Relaxed structures from a DFT study of Te on Au's site at the intrinsic stacking fault on (111) in Au (Fm-3m)

They can include metastable forms, forms that only their symmetry keeps from distorting, and reference structures, such as a clean host or a free molecule. Many lattices were held, and may come from another functional. Learned potentials proposed many of the starting structures, and made any amorphous part.

A periodic cell with the fault and a point defect at one site (131 Au and 1 Te atoms), relaxed in r2SCAN:
132
Lattice="8.7537 -5.054 0 0 10.108 0 0 0 26.2549" pbc="T T T"
Au 8.752 -3.369 2.345
Au 2.919 1.685 2.345
Au 1.459 9.264 2.345
Au 5.834 -3.369 2.356
Au 4.378 -0.843 2.351
Au 7.294 -0.841 2.356
Au 5.837 1.685 2.356
Au 1.459 4.213 2.351
Au 4.378 4.213 2.356
Au 7.294 4.211 2.351
Au -0.001 6.737 2.356
Au 2.919 6.737 2.356
Au 7.293 -4.211 4.725
Au 5.829 -1.681 4.732
Au 8.752 -1.683 4.725
Au 1.459 0.842 4.715
Au 4.379 0.843 4.725
Au 7.295 0.842 4.738
Au 2.92 3.371 4.725
Au 5.843 3.373 4.732
Au 1.459 5.889 4.732
Au 4.377 5.896 4.738
Au 0 8.421 4.725
Au 2.918 8.421 4.725
Au 7.281 -2.519 7.092
Au 2.919 -0.001 7.09
Au 5.83 0.005 7.116
Au 8.752 -0.008 7.116
Au 1.459 2.529 7.09
Au 4.39 2.535 7.092
Au 7.302 2.529 7.116
Au 2.92 5.046 7.116
Au 5.842 5.059 7.116
Au 8.752 5.053 7.09
Au 1.459 7.566 7.092
Au 4.369 7.583 7.116
Au 8.73 -3.356 9.448
Au 2.942 1.698 9.448
Au 1.459 9.238 9.448
Au 5.823 -3.355 9.488
Au 4.359 -0.832 9.505
Au 7.276 -0.838 9.488
Au 5.849 1.698 9.488
Au 1.459 4.191 9.505
Au 4.395 4.216 9.488
Au 7.313 4.222 9.505
Au 0.005 6.72 9.488
Au 2.912 6.72 9.488
Au 5.813 -1.672 11.9
Au 8.705 -1.644 11.902
Au 7.295 0.842 11.901
Au 4.437 0.864 11.902
Au 8.743 3.306 11.902
Au 2.967 3.41 11.902
Au 5.858 3.382 11.9
Au 1.459 5.87 11.9
Au 4.377 5.896 11.901
Au 7.235 5.918 11.902
Au 2.929 8.36 11.902
Te 1.459 0.842 11.951
Au 5.819 -3.356 14.328
Au 4.363 -0.834 14.314
Au 7.274 -0.834 14.328
Au 5.853 1.698 14.328
Au 1.459 4.195 14.314
Au 4.397 4.22 14.328
Au 7.309 4.22 14.314
Au 0.003 6.717 14.328
Au 2.915 6.717 14.328
Au 8.719 -3.349 14.382
Au 2.953 1.705 14.382
Au 1.459 9.225 14.382
Au 2.929 -1.689 16.728
Au 5.839 -1.686 16.717
Au 1.459 0.842 16.734
Au 4.386 0.835 16.728
Au 7.295 0.842 16.722
Au 0.002 3.381 16.728
Au 2.916 3.381 16.728
Au 5.833 3.368 16.717
Au 8.742 3.365 16.728
Au 1.459 5.9 16.717
Au 4.377 5.896 16.722
Au 7.285 5.889 16.728
Au 4.378 -2.527 19.099
Au 7.295 -2.527 19.096
Au 0 0 19.104
Au 2.917 0 19.104
Au 5.837 -0.001 19.099
Au 1.459 2.526 19.104
Au 4.376 2.527 19.096
Au 7.294 2.527 19.099
Au 0 5.055 19.099
Au 2.918 5.055 19.099
Au 5.835 5.053 19.099
Au 1.459 7.581 19.096
Au 5.837 -3.369 21.473
Au 1.459 -0.843 21.481
Au 4.376 -0.842 21.476
Au 7.295 -0.843 21.473
Au -0.001 1.685 21.481
Au 2.919 1.685 21.481
Au 5.835 1.685 21.473
Au 1.459 4.211 21.476
Au 4.376 4.211 21.473
Au 7.295 4.212 21.476
Au 0 6.739 21.473
Au 2.918 6.739 21.473
Au 7.292 -4.211 23.854
Au 5.835 -1.684 23.85
Au 8.752 -1.683 23.854
Au 1.459 0.842 23.854
Au 4.379 0.843 23.854
Au 7.295 0.842 23.852
Au 2.92 3.371 23.854
Au 5.837 3.37 23.85
Au 1.459 5.895 23.85
Au 4.377 5.896 23.852
Au -0.001 8.421 23.854
Au 2.919 8.421 23.854
Au 4.376 -2.527 26.23
Au 7.291 -2.525 26.23
Au 0 0 26.226
Au 2.918 0 26.226
Au 5.835 0 26.23
Au 1.459 2.527 26.226
Au 4.381 2.529 26.23
Au 7.295 2.527 26.23
Au 0 5.053 26.23
Au 2.918 5.053 26.23
Au 5.836 5.054 26.23
Au 1.459 7.576 26.23

A periodic cell with the fault and a point defect at one site (131 Au and 1 Te atoms), relaxed in r2SCAN:
132
Lattice="8.7537 -5.054 0 0 10.108 0 0 0 26.2549" pbc="T T T"
Au 8.751 -3.369 2.34
Au 4.378 -0.845 2.34
Au 7.288 -0.839 2.347
Au 2.918 1.685 2.328
Au 5.838 1.685 2.34
Au 1.457 4.213 2.34
Au 4.379 4.213 2.34
Au 7.301 4.215 2.347
Au 2.918 6.731 2.347
Au 1.458 9.263 2.34
Au 5.836 -3.369 2.351
Au 0 6.739 2.351
Au 7.3 -4.205 4.731
Au 5.828 -1.683 4.731
Au 8.737 -1.675 4.707
Au 1.458 0.842 4.704
Au 4.378 0.842 4.704
Au 7.289 0.849 4.731
Au 2.918 3.371 4.704
Au 5.852 3.379 4.707
Au 1.456 5.888 4.731
Au 4.38 5.888 4.731
Au 0.008 8.425 4.731
Au 2.918 8.404 4.707
Au 7.285 -2.517 7.107
Au 0.01 0.006 7.114
Au 2.918 -0.029 7.058
Au 5.826 0.006 7.114
Au 8.74 0.004 7.107
Au 1.434 2.542 7.058
Au 4.402 2.542 7.058
Au 7.305 2.537 7.107
Au 2.918 5.042 7.114
Au 5.849 5.058 7.107
Au 1.462 7.567 7.107
Au 4.374 7.567 7.107
Au 5.836 -3.369 9.508
Au 8.702 -3.366 9.51
Au 4.4 -0.889 9.51
Au 7.291 -0.84 9.509
Au 5.888 1.688 9.51
Au 7.298 4.214 9.509
Au 1.43 4.255 9.51
Au 4.406 4.255 9.51
Au 0 6.739 9.508
Au 2.918 6.735 9.509
Au 1.436 9.219 9.51
Te 2.918 1.685 9.551
Au 2.918 -1.68 11.92
Au 5.85 -1.693 11.923
Au 7.309 0.834 11.923
Au 0.004 3.367 11.92
Au 5.832 3.367 11.92
Au 8.739 3.361 11.923
Au 1.459 5.913 11.923
Au 4.377 5.913 11.923
Au 7.281 5.888 11.923
Au 1.422 0.821 11.98
Au 4.414 0.821 11.98
Au 2.918 3.412 11.98
Au 5.836 -3.369 14.331
Au 8.745 -3.358 14.337
Au 4.372 -0.855 14.337
Au 7.282 -0.835 14.328
Au 2.918 1.685 14.342
Au 5.844 1.696 14.337
Au 1.445 4.214 14.337
Au 4.391 4.214 14.337
Au 7.307 4.219 14.328
Au 0 6.739 14.331
Au 2.918 6.724 14.328
Au 1.464 9.253 14.337
Au 7.296 -4.209 16.719
Au 5.833 -1.684 16.719
Au 8.75 -1.682 16.717
Au 1.46 0.843 16.72
Au 4.376 0.843 16.72
Au 7.293 0.845 16.719
Au 2.918 3.368 16.72
Au 5.84 3.372 16.717
Au 1.458 5.894 16.719
Au 4.378 5.894 16.719
Au 0.003 8.424 16.719
Au 2.918 8.418 16.717
Au 4.377 -2.528 19.093
Au 7.294 -2.526 19.093
Au 0.001 0.001 19.093
Au 2.918 -0.001 19.096
Au 5.835 0.001 19.093
Au 1.458 2.528 19.096
Au 4.378 2.528 19.096
Au 7.295 2.527 19.093
Au -0.001 5.054 19.093
Au 2.918 5.053 19.093
Au 5.836 5.054 19.093
Au 1.459 7.58 19.093
Au 5.836 -3.369 21.47
Au 8.751 -3.369 21.47
Au 4.378 -0.845 21.47
Au 7.294 -0.842 21.47
Au 2.918 1.685 21.469
Au 5.838 1.685 21.47
Au 1.457 4.213 21.47
Au 4.379 4.213 21.47
Au 7.296 4.212 21.47
Au 0 6.739 21.47
Au 2.918 6.738 21.47
Au 1.458 9.263 21.47
Au 7.295 -4.21 23.848
Au 5.834 -1.685 23.848
Au 8.75 -1.682 23.845
Au 1.458 0.842 23.84
Au 4.377 0.842 23.84
Au 7.294 0.844 23.848
Au 2.918 3.37 23.84
Au 5.84 3.372 23.845
Au 1.458 5.895 23.848
Au 4.378 5.895 23.848
Au 0.001 8.423 23.848
Au 2.918 8.419 23.845
Au 7.294 -2.526 26.227
Au 0.002 0.001 26.221
Au 2.918 -0.002 26.215
Au 5.834 0.001 26.221
Au 8.752 0 26.227
Au 1.457 2.528 26.215
Au 4.378 2.528 26.215
Au 7.296 2.528 26.227
Au 2.918 5.052 26.221
Au 5.837 5.054 26.227
Au 1.459 7.579 26.227
Au 4.376 7.579 26.227

A periodic cell with the fault and a point defect at one site (131 Au and 1 Te atoms), relaxed in r2SCAN:
132
Lattice="8.7537 -5.054 0 0 10.108 0 0 0 26.2549" pbc="T T T"
Au 5.824 -3.363 2.324
Au 1.461 -0.844 2.323
Au 4.375 -0.839 2.34
Au 7.292 -0.846 2.34
Au 0 1.688 2.323
Au 2.929 1.691 2.324
Au 5.84 1.684 2.34
Au 1.461 4.208 2.34
Au 4.379 4.215 2.34
Au 7.292 4.21 2.323
Au 0 6.726 2.324
Au 2.914 6.738 2.34
Au 7.265 -4.195 4.675
Au 2.916 -1.684 4.724
Au 5.827 -1.679 4.722
Au 4.386 0.848 4.722
Au 7.295 0.832 4.722
Au 1.488 0.859 4.675
Au 0 3.367 4.724
Au 2.927 3.375 4.722
Au 5.838 3.37 4.724
Au 1.459 5.886 4.722
Au 4.368 5.902 4.722
Au 0 8.389 4.675
Au 4.377 -2.527 7.127
Au 7.268 -2.48 7.127
Te 0 0 7.131
Au 2.972 0 7.127
Au 5.836 0 7.127
Au 4.377 2.527 7.127
Au 7.268 2.48 7.127
Au 1.486 2.574 7.127
Au 0 5.054 7.127
Au 2.918 5.054 7.127
Au 5.782 5.054 7.127
Au 1.486 7.534 7.127
Au 5.837 -3.37 9.53
Au 4.386 -0.847 9.533
Au 7.294 -0.832 9.533
Au 2.917 1.684 9.53
Au 5.827 1.679 9.533
Au 1.459 4.222 9.533
Au 4.367 4.207 9.533
Au 0 6.74 9.53
Au 2.927 6.733 9.533
Au 1.489 -0.86 9.579
Au 0 1.719 9.579
Au 7.265 4.194 9.579
Au 7.292 -4.21 11.94
Au 2.93 -1.692 11.939
Au 5.84 -1.684 11.925
Au 1.461 0.844 11.94
Au 4.376 0.838 11.925
Au 7.292 0.846 11.925
Au 0 3.383 11.939
Au 2.914 3.37 11.925
Au 5.824 3.362 11.939
Au 1.462 5.9 11.925
Au 4.378 5.892 11.925
Au 0 8.421 11.94
Au 5.833 -3.368 14.327
Au 1.458 -0.842 14.332
Au 4.376 -0.84 14.329
Au 7.293 -0.844 14.329
Au 0 1.684 14.332
Au 2.921 1.686 14.327
Au 5.838 1.684 14.329
Au 1.461 4.21 14.329
Au 4.377 4.214 14.329
Au 7.295 4.212 14.332
Au 0 6.735 14.327
Au 2.916 6.738 14.329
Au 7.294 -4.211 16.716
Au 2.917 -1.684 16.713
Au 5.836 -1.685 16.712
Au 1.46 0.843 16.716
Au 4.377 0.842 16.712
Au 7.295 0.843 16.712
Au 0 3.369 16.713
Au 2.918 3.369 16.712
Au 5.837 3.37 16.713
Au 1.459 5.897 16.712
Au 4.377 5.896 16.712
Au 0 8.423 16.716
Au 4.377 -2.527 19.087
Au 7.294 -2.525 19.09
Au 0 0 19.089
Au 2.92 0 19.09
Au 5.836 0 19.088
Au 1.46 2.529 19.09
Au 4.377 2.527 19.087
Au 7.294 2.526 19.09
Au 0 5.054 19.087
Au 2.918 5.054 19.088
Au 5.834 5.054 19.09
Au 1.46 7.58 19.09
Au 5.834 -3.368 21.462
Au 1.459 -0.842 21.461
Au 4.377 -0.842 21.464
Au 7.294 -0.843 21.464
Au 0 1.685 21.461
Au 2.92 1.686 21.462
Au 5.836 1.685 21.464
Au 1.459 4.211 21.464
Au 4.377 4.212 21.464
Au 7.295 4.212 21.461
Au 0 6.736 21.462
Au 2.917 6.739 21.464
Au 7.294 -4.211 23.835
Au 2.917 -1.684 23.837
Au 5.836 -1.685 23.84
Au 1.46 0.843 23.835
Au 4.377 0.843 23.84
Au 7.295 0.842 23.84
Au 0 3.369 23.837
Au 2.918 3.369 23.84
Au 5.836 3.37 23.837
Au 1.459 5.896 23.84
Au 4.377 5.897 23.84
Au 0 8.422 23.835
Au 4.373 -2.525 26.215
Au 7.294 -2.525 26.211
Au 0 0 26.205
Au 2.92 0 26.211
Au 5.836 0 26.216
Au 1.46 2.529 26.211
Au 4.38 2.529 26.215
Au 7.293 2.525 26.211
Au 0 5.05 26.215
Au 2.918 5.054 26.216
Au 5.833 5.054 26.211
Au 1.46 7.579 26.211

A periodic cell with the fault and a point defect at one site (131 Au and 1 Te atoms), relaxed in r2SCAN:
132
Lattice="8.7537 -5.054 0 0 10.108 0 0 0 26.2549" pbc="T T T"
Au 5.836 -3.369 2.361
Au 8.7 -3.369 2.361
Au 4.404 -0.889 2.361
Au 7.295 -0.842 2.361
Te 2.918 1.685 2.362
Au 5.89 1.685 2.361
Au 7.295 4.212 2.361
Au 1.432 4.258 2.361
Au 4.404 4.258 2.361
Au 0 6.739 2.361
Au 2.918 6.738 2.361
Au 1.432 9.219 2.361
Au 2.918 -1.679 4.762
Au 5.847 -1.69 4.767
Au 1.429 0.825 4.817
Au 4.407 0.825 4.817
Au 7.305 0.835 4.767
Au 0.005 3.367 4.762
Au 2.918 3.404 4.817
Au 5.831 3.367 4.762
Au 8.743 3.364 4.767
Au 1.46 5.908 4.767
Au 4.376 5.908 4.767
Au 7.285 5.889 4.767
Au 4.379 -2.522 7.146
Au 7.298 -2.532 7.146
Au 7.292 2.522 7.146
Au 0.005 5.054 7.146
Au 5.83 5.054 7.146
Au 1.456 7.586 7.146
Au 2.918 -0.003 7.167
Au 5.85 -0.008 7.167
Au 1.456 2.528 7.167
Au 4.379 2.528 7.167
Au 8.74 5.046 7.167
Au 2.918 5.07 7.167
Au 5.836 -3.369 9.526
Au 8.751 -3.369 9.533
Au 4.378 -0.845 9.533
Au 7.299 -0.845 9.528
Au 2.918 1.685 9.54
Au 5.838 1.685 9.533
Au 1.457 4.214 9.533
Au 4.378 4.214 9.533
Au 7.291 4.209 9.528
Au 0 6.739 9.526
Au 2.918 6.743 9.528
Au 1.458 9.263 9.533
Au 7.295 -4.211 11.913
Au 2.918 -1.686 11.916
Au 5.835 -1.685 11.913
Au 1.458 0.842 11.919
Au 4.378 0.842 11.919
Au 7.295 0.843 11.913
Au -0.001 3.37 11.916
Au 2.918 3.37 11.919
Au 5.837 3.37 11.916
Au 1.459 5.896 11.913
Au 4.377 5.896 11.913
Au 0.001 8.423 11.913
Au 5.836 -3.369 14.313
Au 8.752 -3.369 14.314
Au 4.378 -0.844 14.314
Au 7.296 -0.843 14.312
Au 2.918 1.685 14.312
Au 5.838 1.685 14.314
Au 1.458 4.213 14.314
Au 4.378 4.213 14.314
Au 7.294 4.211 14.312
Au 0 6.739 14.313
Au 2.918 6.74 14.312
Au 1.458 9.264 14.314
Au 7.295 -4.211 16.699
Au 5.835 -1.685 16.699
Au 8.751 -1.683 16.698
Au 1.459 0.842 16.694
Au 4.377 0.842 16.694
Au 7.294 0.843 16.699
Au 2.918 3.369 16.694
Au 5.839 3.371 16.698
Au 1.459 5.896 16.699
Au 4.377 5.896 16.699
Au 0.001 8.423 16.699
Au 2.918 8.42 16.698
Au 4.377 -2.528 19.075
Au 7.294 -2.526 19.075
Au 0.001 0 19.071
Au 2.918 -0.001 19.068
Au 5.835 0 19.071
Au 1.458 2.528 19.068
Au 4.378 2.528 19.068
Au 7.295 2.527 19.075
Au -0.001 5.054 19.075
Au 2.918 5.053 19.071
Au 5.837 5.054 19.075
Au 1.459 7.58 19.075
Au 8.751 -3.369 21.445
Au 4.378 -0.844 21.445
Au 7.29 -0.84 21.45
Au 2.918 1.685 21.437
Au 5.838 1.685 21.445
Au 1.458 4.214 21.445
Au 4.378 4.214 21.445
Au 7.299 4.214 21.45
Au 2.918 6.733 21.45
Au 1.458 9.264 21.445
Au 5.836 -3.369 21.452
Au 0 6.739 21.452
Au 7.298 -4.207 23.831
Au 5.83 -1.684 23.831
Au 8.74 -1.677 23.81
Au 1.456 0.841 23.81
Au 4.379 0.841 23.81
Au 7.292 0.847 23.831
Au 2.918 3.372 23.81
Au 5.85 3.377 23.81
Au 1.456 5.891 23.831
Au 4.38 5.891 23.831
Au 0.006 8.424 23.831
Au 2.918 8.407 23.81
Au 7.285 -2.52 26.21
Au 0.005 0.003 26.214
Au 2.918 -0.035 26.16
Au 5.831 0.003 26.214
Au 8.743 0.005 26.21
Au 1.429 2.544 26.16
Au 4.407 2.544 26.16
Au 7.305 2.534 26.21
Au 2.918 5.048 26.214
Au 5.847 5.059 26.21
Au 1.46 7.569 26.21
Au 4.376 7.569 26.21

A periodic cell with the fault and a point defect at one site (131 Au and 1 Te atoms), relaxed in r2SCAN:
132
Lattice="8.7537 -5.054 0 0 10.108 0 0 0 26.2549" pbc="T T T"
Au 5.837 -3.37 2.381
Au 1.489 -0.86 2.431
Au 4.386 -0.848 2.384
Au 7.295 -0.831 2.384
Au 0 1.719 2.431
Au 2.916 1.684 2.381
Au 5.826 1.679 2.384
Au 1.459 4.223 2.384
Au 4.367 4.206 2.384
Au 7.265 4.194 2.431
Au 0 6.74 2.381
Au 2.927 6.733 2.384
Au 7.292 -4.21 4.782
Au 2.929 -1.691 4.781
Au 5.84 -1.684 4.765
Au 1.462 0.844 4.782
Au 4.375 0.839 4.765
Au 7.292 0.846 4.765
Au 0 3.383 4.781
Au 2.914 3.37 4.765
Au 5.824 3.363 4.781
Au 1.461 5.9 4.765
Au 4.379 5.893 4.765
Au 0 8.42 4.782
Au 4.38 -2.529 7.145
Au 7.293 -2.525 7.149
Au 2.92 0 7.149
Au 5.836 0 7.144
Au 1.46 2.529 7.149
Au 4.374 2.525 7.145
Au 7.294 2.525 7.149
Au 0 5.058 7.145
Au 2.918 5.054 7.144
Au 5.834 5.054 7.149
Au 1.46 7.579 7.149
Au 0 0 7.155
Au 5.836 -3.369 9.522
Au 1.46 -0.843 9.525
Au 4.377 -0.842 9.52
Au 7.295 -0.842 9.52
Au 0 1.686 9.525
Au 2.918 1.685 9.522
Au 5.836 1.685 9.52
Au 1.459 4.212 9.52
Au 4.377 4.212 9.52
Au 7.294 4.211 9.525
Au 0 6.739 9.522
Au 2.918 6.739 9.52
Au 7.294 -4.211 11.909
Au 2.919 -1.685 11.908
Au 5.835 -1.684 11.906
Au 1.46 0.843 11.909
Au 4.377 0.843 11.906
Au 7.295 0.842 11.906
Au 0 3.371 11.908
Au 2.918 3.37 11.906
Au 5.835 3.369 11.908
Au 1.459 5.896 11.906
Au 4.377 5.897 11.906
Au 0 8.422 11.909
Au 5.835 -3.369 14.304
Au 1.46 -0.843 14.303
Au 4.377 -0.843 14.306
Au 7.295 -0.842 14.306
Au 0 1.686 14.303
Au 2.919 1.685 14.304
Au 5.835 1.684 14.306
Au 1.459 4.212 14.306
Au 4.377 4.211 14.306
Au 7.294 4.211 14.303
Au 0 6.737 14.304
Au 2.918 6.738 14.306
Au 7.294 -4.211 16.687
Au 2.918 -1.685 16.689
Au 5.836 -1.685 16.692
Au 1.46 0.843 16.687
Au 4.377 0.842 16.692
Au 7.295 0.842 16.692
Au 0 3.369 16.689
Au 2.918 3.369 16.692
Au 5.836 3.369 16.689
Au 1.459 5.896 16.692
Au 4.377 5.896 16.692
Au 0 8.422 16.687
Au 4.374 -2.525 19.067
Au 7.294 -2.525 19.063
Au 0 0 19.056
Au 2.92 0 19.063
Au 5.836 0 19.067
Au 1.46 2.529 19.063
Au 4.38 2.529 19.067
Au 7.293 2.525 19.063
Au 0 5.05 19.067
Au 2.918 5.054 19.067
Au 5.834 5.054 19.063
Au 1.46 7.579 19.063
Au 5.824 -3.363 21.43
Au 1.462 -0.844 21.429
Au 4.375 -0.839 21.447
Au 7.292 -0.846 21.447
Au 0 1.688 21.429
Au 2.929 1.691 21.43
Au 5.84 1.684 21.447
Au 1.461 4.208 21.447
Au 4.379 4.215 21.447
Au 7.292 4.21 21.429
Au 0 6.725 21.43
Au 2.914 6.738 21.447
Au 7.265 -4.194 23.781
Au 2.916 -1.684 23.83
Au 5.826 -1.679 23.828
Au 4.386 0.848 23.828
Au 7.295 0.831 23.828
Au 1.489 0.86 23.781
Au 0 3.367 23.83
Au 2.927 3.375 23.828
Au 5.837 3.37 23.83
Au 1.459 5.885 23.828
Au 4.367 5.902 23.828
Au 0 8.389 23.781
Au 4.377 -2.527 26.233
Au 7.268 -2.48 26.233
Te 0 0 26.233
Au 2.972 0 26.233
Au 5.836 0 26.233
Au 4.377 2.527 26.233
Au 7.268 2.48 26.233
Au 1.486 2.574 26.233
Au 0 5.054 26.233
Au 2.918 5.054 26.233
Au 5.782 5.054 26.233
Au 1.486 7.534 26.233
